Relaxed surfaces of Hf3C6Zr2Sc4N2FH (R3m)

Miller indices refer to the conventional cell with roughly a = 3.3 Å, c = 74.0 Å. A slab's termination, or an adsorbate's site, needn't be the most stable one. Unless it was free, the lattice is the bulk crystal's, which may come from another functional.

A (0001) slab (6 C, 1 F, 1 H, 3 Hf, 2 N, 4 Sc and 2 Zr atoms), relaxed in r2SCAN with the first 11 atoms held:
19
Lattice="3.2883 0 0 -1.6442 2.8478 0 0 0 38.1572" pbc="T T F"
C 1.644 0.949 12.438
Hf 0 1.899 13.775
C 0 0 15.112
Hf 1.644 0.949 16.451
C 0 1.899 17.784
Hf 0 0 19.128
C 1.644 0.949 20.452
Zr 0 1.899 21.839
C 0 0 23.198
Sc 1.644 0.949 24.475
N 0 1.899 25.945
H 0 0 7.425
Sc 1.644 0.949 8.442
C 0 1.899 9.681
Zr 0 0 11.069
Sc 0 0 27
N 1.644 0.949 28.541
Sc 0 1.899 29.579
F 0 0 30.719

A (0 1 -1 20) slab (30 C, 5 F, 5 H, 15 Hf, 10 N, 20 Sc and 10 Zr atoms), relaxed in r2SCAN with the first 19 atoms held:
95
Lattice="3.2883 0 0 0 31.1288 0 0 0 24.9991" pbc="T T F"
Sc 1.644 26.587 12.016
C 0 28.141 12.014
Zr 1.644 29.827 12.113
C 0 0.359 12.194
H 0 25.259 12.191
Hf 1.644 1.998 12.257
C 0 3.636 12.32
Hf 1.644 5.276 12.384
C 0 6.912 12.445
Hf 1.644 8.556 12.513
C 0 10.184 12.568
Zr 1.644 11.862 12.662
C 0 13.518 12.738
Sc 1.644 15.109 12.764
Sc 1.644 18.274 12.805
F 0 22.903 12.774
N 0 16.853 12.909
Sc 1.644 21.48 12.876
N 0 20.065 12.985
C 0 0.644 7.526
F 0 25.8 7.471
H 0 28.832 7.522
Sc 1.644 30.236 7.504
Zr 1.644 2.267 7.651
C 0 3.934 7.688
Hf 1.644 5.517 7.833
C 0 7.153 7.827
C 0 10.392 7.949
Hf 1.644 8.763 7.958
Hf 1.644 12.025 8.076
C 0 13.644 8.068
Zr 1.644 15.331 8.195
C 0 16.98 8.257
Sc 1.644 18.52 8.384
Sc 1.644 24.877 8.373
N 0 20.271 8.509
Sc 1.644 21.659 8.547
N 0 23.398 8.599
H 1.644 26.857 9.519
Sc 0 28.418 9.675
C 1.644 29.909 9.721
Zr 0 0.492 9.852
C 1.644 2.139 9.912
Hf 0 3.768 10.016
C 1.644 5.4 10.056
Hf 0 7.032 10.158
C 1.644 8.66 10.181
Hf 0 10.3 10.284
C 1.644 11.922 10.291
Zr 0 13.593 10.421
C 1.644 15.245 10.441
Sc 0 16.811 10.531
F 1.644 24.662 10.49
Sc 0 19.963 10.634
N 1.644 18.551 10.652
N 1.644 21.774 10.747
Sc 0 23.235 10.669
Sc 0 24.872 14.292
C 1.644 26.412 14.289
Zr 0 28.111 14.347
Hf 0 0.274 14.481
H 1.644 23.523 14.507
C 1.644 29.757 14.455
C 1.644 1.905 14.584
Hf 0 3.543 14.612
C 1.644 5.176 14.718
Hf 0 6.822 14.763
C 1.644 8.438 14.857
Zr 0 10.126 14.922
C 1.644 11.759 14.971
Sc 0 13.366 15.005
Sc 0 16.515 15.045
N 1.644 15.094 15.091
F 1.644 21.189 15.102
N 1.644 18.34 15.213
Sc 0 19.73 15.204
Sc 1.644 23.211 16.539
C 0 24.73 16.509
Zr 1.644 26.397 16.568
C 0 28.045 16.683
Hf 1.644 29.681 16.676
C 0 0.173 16.815
Hf 1.644 1.814 16.804
C 0 3.426 16.945
Hf 1.644 5.081 16.942
H 0 22.017 17.006
C 0 6.66 17.08
Zr 1.644 8.395 17.133
C 0 9.974 17.216
Sc 1.644 11.707 17.216
N 0 13.372 17.245
Sc 1.644 14.81 17.212
N 0 16.562 17.303
Sc 1.644 17.886 17.299
F 0 19.365 17.371

A (0 1 -1 11) slab (30 C, 5 F, 5 H, 15 Hf, 10 N, 20 Sc and 10 Zr atoms), relaxed in r2SCAN with the first 61 atoms held:
95
Lattice="3.2883 0 0 1.6442 26.7881 0 0 0 32.1986" pbc="T T F"
C 1.644 18.656 11.93
Sc 3.288 1.97 12.083
Hf 3.288 17.055 12.284
C 1.644 0.424 12.46
C 1.644 15.454 12.637
F 3.288 8.404 12.745
Zr 1.644 25.591 12.805
Zr 3.288 13.826 12.978
C 3.288 23.944 13.138
Sc 1.644 7.052 13.204
C 1.644 12.17 13.308
Hf 1.644 22.355 13.496
N 3.288 5.711 13.667
Sc 3.288 10.667 13.703
C 3.288 20.747 13.846
Sc 1.644 3.933 13.945
H 1.644 9.426 14.209
Hf 1.644 19.149 14.201
N 3.288 2.584 14.405
C 3.288 17.546 14.553
Sc 1.644 0.86 14.706
Hf 1.644 15.945 14.906
C 1.644 26.103 15.082
C 3.288 14.344 15.259
F 1.644 7.294 15.368
Zr 3.288 24.481 15.427
Zr 1.644 12.715 15.601
Sc 3.288 5.942 15.826
C 1.644 22.833 15.76
C 3.288 11.06 15.931
Hf 3.288 21.245 16.119
N 1.644 4.601 16.29
Sc 1.644 9.557 16.325
C 1.644 19.637 16.469
Sc 3.288 2.823 16.568
H 3.288 8.316 16.831
Hf 3.288 18.039 16.823
N 1.644 1.474 17.027
C 1.644 16.436 17.175
Sc 1.644 26.538 17.328
Hf 3.288 14.835 17.529
C 3.288 24.993 17.705
C 1.644 13.234 17.882
F 3.288 6.184 17.99
Zr 1.644 23.371 18.05
Zr 3.288 11.605 18.223
Sc 1.644 4.832 18.449
C 3.288 21.723 18.383
C 1.644 9.949 18.553
Hf 1.644 20.135 18.741
N 3.288 3.491 18.912
Sc 3.288 8.447 18.948
C 3.288 18.526 19.091
Sc 1.644 1.713 19.19
Hf 1.644 16.929 19.446
H 1.644 7.206 19.454
N 3.288 0.364 19.65
C 3.288 15.326 19.798
Sc 3.288 25.428 19.951
Hf 1.644 13.725 20.151
C 1.644 23.882 20.327
F 3.288 10.014 7.25
Sc 1.644 8.943 8.013
N 3.288 7.633 8.504
Sc 1.644 5.988 8.937
N 3.288 4.656 9.263
Sc 1.644 3.007 9.593
C 3.288 1.481 9.866
F 1.644 9.467 10.033
Zr 3.288 26.693 10.238
C 1.644 25.022 10.539
Sc 3.288 8.035 10.563
N 1.644 6.706 11.05
Hf 3.288 23.468 10.954
C 1.644 21.842 11.24
Sc 3.288 4.987 11.413
Hf 3.288 20.272 11.658
N 1.644 3.622 11.786
C 3.288 12.144 20.529
Zr 3.288 22.269 20.625
Zr 1.644 10.526 20.834
C 1.644 20.591 21.005
C 3.288 8.891 21.247
Hf 3.288 19.018 21.28
Sc 1.644 7.426 21.682
C 1.644 17.424 21.701
Hf 3.288 15.825 21.982
H 3.288 6.098 22.242
C 1.644 14.259 22.408
Hf 3.288 12.656 22.698
C 1.644 11.112 23.117
Zr 3.288 9.5 23.452
C 1.644 7.917 23.847
Sc 3.288 6.463 24.308
H 1.644 5.407 24.933
